Relaxed structures from a DFT study of Al on Rh's site paired with one Rh vacancy in RhAl (Pm-3m)

They can include metastable forms and reference structures, such as a clean host or a free molecule. Learned potentials proposed many of the starting structures, and made any amorphous part.

A periodic cell (Al55Rh52), relaxed in r2SCAN:
107
Lattice="8.9356 8.9356 0 8.9356 0 8.9356 8.9356 -8.9356 0" pbc="T T T"
Al 4.421 -1.537 1.43
Al 10.474 4.516 1.43
Al 13.342 4.53 1.428
Al 10.546 7.326 1.45
Al 10.467 -7.402 1.529
Al 7.449 -4.464 1.48
Al 10.423 -4.463 1.482
Al 13.403 -4.467 1.487
Al 7.448 -1.488 1.485
Al 10.425 -1.488 1.485
Al 13.399 -1.487 1.482
Al 16.338 -1.53 1.529
Al 4.47 1.481 1.482
Al 7.451 1.486 1.484
Al 10.424 1.488 1.485
Al 13.4 1.487 1.48
Al 16.349 1.523 1.512
Al 7.456 4.467 1.482
Rh 17.881 -0.009 2.904
Rh 8.936 -5.951 2.98
Rh 11.925 -5.948 2.988
Rh 5.955 -2.978 2.968
Rh 8.936 -2.976 2.978
Rh 11.913 -2.977 2.958
Rh 14.884 -2.989 2.988
Rh 2.986 -0.008 2.972
Rh 5.957 -0.005 2.972
Rh 8.937 -0.001 2.979
Rh 11.912 0 2.978
Rh 14.887 0 2.98
Rh 5.961 2.976 2.977
Rh 8.941 2.98 2.972
Rh 11.914 2.981 2.968
Rh 14.881 2.991 2.977
Rh 11.925 5.947 3.017
Rh 8.945 5.951 2.972
Al 13.401 -7.448 4.466
Al 10.426 -4.467 4.469
Al 13.405 -4.469 4.472
Al 16.385 -4.464 4.466
Al 7.454 -1.487 4.468
Al 10.422 -1.485 4.475
Al 13.403 -1.49 4.469
Al 16.39 -1.487 4.464
Al 19.357 -1.485 4.457
Al 7.455 1.481 4.471
Al 10.423 1.482 4.468
Al 13.401 1.487 4.466
Al 16.391 1.481 4.46
Al 19.359 1.482 4.464
Al 10.426 4.469 4.462
Al 13.405 4.467 4.46
Al 16.385 4.471 4.466
Al 13.403 7.446 4.462
Rh 11.925 -2.989 5.915
Rh 11.925 2.988 5.944
Rh 14.884 5.947 5.944
Rh 14.881 -5.945 5.955
Rh 8.944 -2.985 5.96
Rh 14.891 -2.978 5.964
Rh 17.872 -2.976 5.954
Rh 20.849 -2.977 5.974
Rh 5.952 0 5.951
Rh 8.946 -0.009 6.028
Rh 11.921 -0.008 5.96
Rh 14.892 -0.004 5.96
Rh 17.873 -0.001 5.952
Rh 20.848 0 5.954
Rh 8.936 2.985 5.951
Rh 14.896 2.976 5.955
Rh 17.877 2.979 5.96
Rh 20.85 2.981 5.964
Al 16.349 -7.413 7.419
Al 19.359 -4.462 7.45
Al 16.384 -1.488 7.447
Al 19.36 -1.488 7.446
Al 22.334 -1.487 7.45
Al 10.467 1.534 7.403
Al 13.405 1.481 7.449
Al 16.386 1.486 7.448
Al 19.36 1.488 7.447
Al 13.403 4.469 7.445
Al 16.392 4.467 7.449
Al 16.338 7.405 7.403
Al 16.385 -4.464 7.452
Al 13.342 -4.405 7.504
Al 10.546 -1.609 7.482
Al 13.356 -1.537 7.502
Al 22.336 1.487 7.452
Al 19.409 4.516 7.502
Rh 17.872 -5.998 8.934
Rh 14.88 -5.944 8.934
Rh 20.857 -5.933 8.934
Rh 14.924 -2.975 8.934
Rh 17.893 -2.974 8.934
Rh 20.851 -2.979 8.934
Rh 23.804 -2.986 8.934
Al 8.987 -0.051 8.934
Rh 11.862 0.043 8.934
Rh 14.887 -0.008 8.934
Rh 17.868 0.003 8.934
Rh 20.846 -0.021 8.934
Rh 23.871 0 8.934
Rh 20.847 2.948 8.934
Rh 14.898 2.974 8.934
Rh 17.88 2.985 8.934
Rh 17.829 6.01 8.934

A periodic cell (Al55Rh52), relaxed in r2SCAN:
107
Lattice="8.9356 8.9356 0 8.9356 0 8.9356 8.9356 -8.9356 0" pbc="T T T"
Rh 8.947 -6.026 0.01
Rh 8.939 -2.987 0.002
Rh 11.913 -2.984 0.005
Rh 14.884 -2.988 0.004
Rh 2.911 0.01 0.01
Rh 5.949 0.002 0.002
Rh 14.931 0.002 0.001
Rh 5.953 2.976 0.005
Rh 11.912 2.975 0.02
Rh 8.938 5.994 0.002
Al 9.002 -8.871 0.065
Al 7.456 -4.471 1.483
Al 10.47 -4.507 1.533
Al 13.341 -4.531 1.548
Al 4.466 -1.481 1.483
Al 7.448 -1.489 1.488
Al 10.423 -1.49 1.486
Al 13.4 -1.489 1.484
Al 16.346 -1.526 1.52
Al 4.43 1.533 1.533
Al 7.447 1.486 1.486
Al 10.424 1.487 1.487
Al 13.398 1.486 1.486
Al 16.328 1.536 1.536
Al 7.448 4.463 1.484
Al 10.423 4.461 1.486
Al 13.402 4.465 1.488
Al 10.473 7.391 1.536
Al 10.576 -7.296 1.639
Rh 17.883 0.01 2.91
Rh 5.961 -2.976 2.977
Rh 8.942 -2.984 2.976
Rh 14.876 -2.997 2.984
Rh 11.912 -2.945 2.975
Rh 5.953 0.005 2.976
Rh 8.934 -0.003 2.973
Rh 11.912 0.02 2.975
Rh 14.887 -0.004 2.983
Rh 5.992 2.975 2.975
Rh 8.957 2.975 2.975
Rh 11.915 2.978 2.978
Rh 14.864 2.989 2.989
Rh 17.837 2.985 2.985
Rh 8.933 5.95 2.983
Rh 11.926 5.927 2.989
Rh 11.922 8.9 2.985
Al 13.341 -7.388 4.404
Al 10.485 -4.531 4.404
Al 13.337 -4.536 4.4
Al 19.406 1.533 4.428
Al 16.377 -4.471 4.465
Al 7.453 -1.484 4.465
Al 10.421 -1.489 4.463
Al 13.402 -1.496 4.465
Al 16.388 -1.484 4.459
Al 19.356 -1.482 4.465
Al 7.448 1.485 4.463
Al 10.423 1.486 4.461
Al 13.402 1.489 4.465
Al 16.391 1.483 4.465
Al 10.425 4.465 4.465
Al 13.406 4.47 4.47
Al 16.387 4.468 4.468
Al 13.405 7.45 4.468
Rh 14.884 -8.931 5.947
Rh 14.876 -5.951 5.939
Rh 8.941 -2.988 5.947
Rh 11.921 -2.996 5.939
Rh 11.92 -0.004 5.95
Rh 17.875 0.002 5.948
Rh 8.933 2.983 5.95
Rh 11.926 2.989 5.927
Rh 14.888 -2.984 5.951
Rh 17.871 -2.979 5.957
Rh 20.849 -2.976 5.96
Rh 8.938 0.002 5.994
Rh 14.893 -0.002 5.957
Rh 20.849 0.005 5.952
Rh 14.897 2.977 5.96
Rh 17.878 2.976 5.952
Rh 20.848 2.975 5.991
Rh 14.889 5.953 5.952
Al 16.347 -7.415 7.41
Al 13.402 -4.471 7.44
Al 10.457 -1.526 7.409
Al 16.382 -1.491 7.445
Al 19.36 -1.489 7.447
Al 10.473 1.536 7.391
Al 16.384 1.488 7.447
Al 19.359 1.486 7.445
Al 22.336 1.485 7.447
Al 13.405 4.468 7.45
Al 19.357 4.463 7.447
Al 16.363 7.427 7.427
Al 16.388 -4.476 7.451
Al 19.356 -4.471 7.454
Al 13.396 -1.484 7.451
Al 22.337 -1.484 7.452
Al 13.402 1.483 7.454
Al 16.389 4.465 7.452
Rh 14.887 -5.952 8.931
Rh 11.92 -2.986 8.931
Rh 14.894 -2.979 8.934
Rh 17.869 -0.004 8.932
Rh 20.846 -0.003 8.933
Rh 11.922 2.985 8.9
Rh 17.87 2.973 8.933

A periodic cell (Al55Rh52), relaxed in r2SCAN:
107
Lattice="8.9356 8.9356 0 8.9356 0 8.9356 8.9356 -8.9356 0" pbc="T T T"
Rh 11.935 0 -0.001
Al 4.421 -1.432 1.431
Al 4.421 1.431 1.431
Al 10.517 -7.478 1.457
Al 7.454 -4.462 1.481
Al 10.42 -4.475 1.48
Al 13.4 -4.474 1.487
Al 7.45 -1.486 1.485
Al 10.429 -1.486 1.485
Al 13.407 -1.484 1.482
Al 7.45 1.486 1.485
Al 10.429 1.485 1.485
Al 13.407 1.483 1.482
Al 7.454 4.462 1.481
Al 10.42 4.474 1.48
Al 13.4 4.474 1.487
Al 10.516 7.478 1.457
Al 16.334 -1.554 1.553
Al 16.334 1.553 1.553
Rh 17.862 0 2.913
Rh 8.945 -5.957 2.978
Rh 11.919 -5.959 2.976
Rh 5.954 -2.973 2.971
Rh 8.938 -2.976 2.975
Rh 11.912 -2.979 2.977
Rh 14.879 -2.994 2.993
Rh 5.954 0 2.969
Rh 8.941 0 2.973
Rh 11.916 0 2.958
Rh 14.888 0 2.986
Rh 20.855 0 3.006
Rh 5.954 2.972 2.971
Rh 8.938 2.976 2.975
Rh 11.912 2.978 2.977
Rh 14.879 2.993 2.993
Rh 8.945 5.956 2.978
Rh 11.919 5.959 2.976
Al 13.4 -7.448 4.461
Al 10.429 -4.468 4.467
Al 13.392 -4.468 4.467
Al 16.388 -4.468 4.467
Al 7.454 -1.482 4.461
Al 10.42 -1.481 4.473
Al 13.4 -1.488 4.473
Al 16.39 -1.482 4.473
Al 19.356 -1.481 4.46
Al 7.454 1.481 4.461
Al 10.42 1.48 4.473
Al 13.4 1.488 4.473
Al 16.39 1.482 4.473
Al 19.356 1.48 4.46
Al 10.429 4.468 4.467
Al 13.392 4.468 4.467
Al 16.388 4.468 4.467
Al 13.4 7.447 4.461
Rh 14.879 -5.942 5.941
Rh 5.953 0 5.948
Rh 11.919 0 5.928
Rh 14.879 5.942 5.941
Rh 8.945 -2.979 5.955
Rh 11.919 -2.977 5.958
Rh 14.89 -2.972 5.963
Rh 17.873 -2.976 5.959
Rh 8.927 0 6.021
Rh 14.889 0 5.965
Rh 17.877 0 5.961
Rh 20.851 0 5.976
Rh 8.945 2.979 5.955
Rh 11.919 2.977 5.958
Rh 14.89 2.972 5.962
Rh 17.873 2.976 5.959
Rh 20.848 2.978 5.957
Rh 11.912 5.957 5.957
Al 16.334 -7.382 7.381
Al 13.4 -4.462 7.447
Al 16.386 -1.486 7.449
Al 19.365 -1.486 7.449
Al 16.386 1.486 7.449
Al 19.365 1.485 7.449
Al 13.4 4.462 7.447
Al 16.334 7.382 7.381
Al 16.39 -4.462 7.453
Al 19.356 -4.475 7.454
Al 10.517 -1.458 7.477
Al 22.342 -1.483 7.452
Al 13.357 -1.432 7.503
Al 13.357 1.432 7.503
Al 10.517 1.457 7.477
Al 22.342 1.483 7.452
Al 16.39 4.462 7.453
Al 19.356 4.474 7.454
Rh 17.862 -6.022 8.935
Rh 14.888 -5.949 8.935
Rh 20.855 -5.929 8.935
Rh 14.89 -2.97 8.935
Rh 17.877 -2.974 8.935
Rh 20.851 -2.959 8.935
Rh 14.928 0 8.935
Rh 17.893 0 8.935
Rh 23.923 0 8.935
Al 26.723 0 8.935
Rh 14.89 2.969 8.935
Rh 17.877 2.974 8.935
Rh 20.851 2.959 8.935
Rh 14.888 5.949 8.935
Rh 20.855 5.928 8.935
Rh 17.862 6.022 8.935
